Relaxed surfaces of AcPb3 (Pm-3m)

Miller indices refer to the conventional cell with roughly a = 5.0 Å. A slab's termination, or an adsorbate's site, needn't be the most stable one. Unless it was free, the lattice is the bulk crystal's, which may come from another functional.

A (111) slab (5 Ac and 15 Pb atoms), relaxed in r2SCAN:
20
Lattice="7.1421 0 0 3.571 6.1852 0 0 0 27.4629" pbc="T T F"
Pb 3.571 0.204 7.883
Pb 1.962 2.991 7.883
Pb 5.18 2.991 7.883
Ac 0 0 8.074
Pb 1.837 1.06 10.786
Pb 5.305 1.06 10.786
Pb 3.571 4.064 10.786
Ac 7.142 4.123 10.838
Ac 3.571 2.062 13.731
Pb 7.142 2.062 13.731
Pb 5.357 5.154 13.731
Pb 8.928 5.154 13.731
Ac 0 0 16.625
Pb 3.571 0.059 16.677
Pb 1.837 3.063 16.677
Pb 5.305 3.063 16.677
Ac 7.142 4.123 19.389
Pb 1.962 1.133 19.579
Pb 5.18 1.133 19.579
Pb 3.571 3.92 19.579

A (100) slab (3 Ac and 9 Pb atoms), relaxed in r2SCAN with the first 4 atoms held:
12
Lattice="5.0502 0 0 0 5.0502 0 0 0 28.4255" pbc="T T F"
Ac 0 0 12.95
Pb 2.525 2.525 12.95
Pb 2.525 0 15.475
Pb 0 2.525 15.475
Pb 2.525 2.525 7.806
Ac 0 0 8.039
Pb 2.525 0 10.405
Pb 0 2.525 10.405
Ac 0 0 17.913
Pb 2.525 2.525 18.464
Pb 2.525 0 20.702
Pb 0 2.525 20.702

A (221) slab (14 Ac and 42 Pb atoms), relaxed in r2SCAN:
56
Lattice="7.1421 0 0 0 21.4262 0 0 0 27.5838" pbc="T T F"
Pb 1.556 1.636 8.103
Pb 5.586 1.636 8.103
Pb 0 20.314 8.646
Pb 3.571 9.538 8.818
Ac 3.571 20.18 8.896
Ac 0 9.426 8.968
Pb 1.871 6.602 9.549
Pb 5.271 6.602 9.549
Pb 1.895 17.163 9.661
Pb 5.247 17.163 9.661
Pb 0 3.669 10.252
Pb 3.571 14.317 10.303
Ac 3.571 3.597 10.425
Ac 0 14.262 10.568
Pb 1.91 11.327 11.106
Pb 5.232 11.327 11.106
Pb 1.776 0.601 11.259
Pb 5.366 0.601 11.259
Pb 0 8.22 12.066
Pb 3.571 19.034 12.076
Ac 0 19.058 12.201
Ac 3.571 8.369 12.277
Pb 1.764 5.348 12.856
Pb 5.378 5.348 12.856
Pb 1.818 16.04 12.873
Pb 5.324 16.04 12.873
Ac 0 2.381 13.792
Pb 3.571 2.381 13.792
Pb 0 13.094 13.792
Ac 3.571 13.094 13.792
Pb 1.818 10.148 14.711
Pb 5.324 10.148 14.711
Pb 1.764 20.84 14.728
Pb 5.378 20.84 14.728
Ac 3.571 17.818 15.307
Ac 0 7.129 15.383
Pb 3.571 7.154 15.508
Pb 0 17.967 15.518
Pb 1.776 4.16 16.324
Pb 5.366 4.16 16.324
Pb 1.91 14.861 16.477
Pb 5.232 14.861 16.477
Ac 0 11.926 17.016
Ac 3.571 1.164 17.159
Pb 0 1.093 17.332
Pb 3.571 11.871 17.281
Pb 1.895 9.024 17.922
Pb 5.247 9.024 17.922
Pb 1.871 19.586 18.035
Pb 5.271 19.586 18.035
Ac 0 16.761 18.616
Ac 3.571 6.007 18.688
Pb 3.571 16.65 18.766
Pb 0 5.873 18.938
Pb 1.556 3.126 19.481
Pb 5.586 3.126 19.481

A (110) slab (8 Ac and 24 Pb atoms), relaxed in r2SCAN:
32
Lattice="7.1421 0 0 0 10.1004 0 0 0 30.0841" pbc="T T F"
Pb 1.99 7.575 8.085
Pb 5.152 7.575 8.085
Pb 3.571 5.145 9.497
Pb 3.571 10.005 9.497
Ac 0 5.159 9.856
Ac 0 9.991 9.856
Pb 1.749 2.525 11.444
Pb 5.393 2.525 11.444
Pb 1.886 7.575 11.431
Pb 5.256 7.575 11.431
Ac 3.571 0 13.267
Pb 0 0.145 13.285
Pb 0 4.905 13.285
Ac 3.571 5.05 13.267
Pb 1.708 2.525 14.963
Pb 5.434 2.525 14.963
Pb 1.863 7.575 15.121
Pb 5.279 7.575 15.121
Ac 0 0 16.817
Ac 0 5.051 16.817
Pb 3.571 5.195 16.799
Pb 3.571 9.955 16.799
Pb 1.822 7.575 18.64
Pb 5.32 7.575 18.64
Pb 1.685 2.525 18.653
Pb 5.457 2.525 18.653
Ac 3.571 0.109 20.228
Ac 3.571 4.941 20.228
Pb 0 0.095 20.588
Pb 0 4.955 20.588
Pb 1.581 2.525 22
Pb 5.561 2.525 22
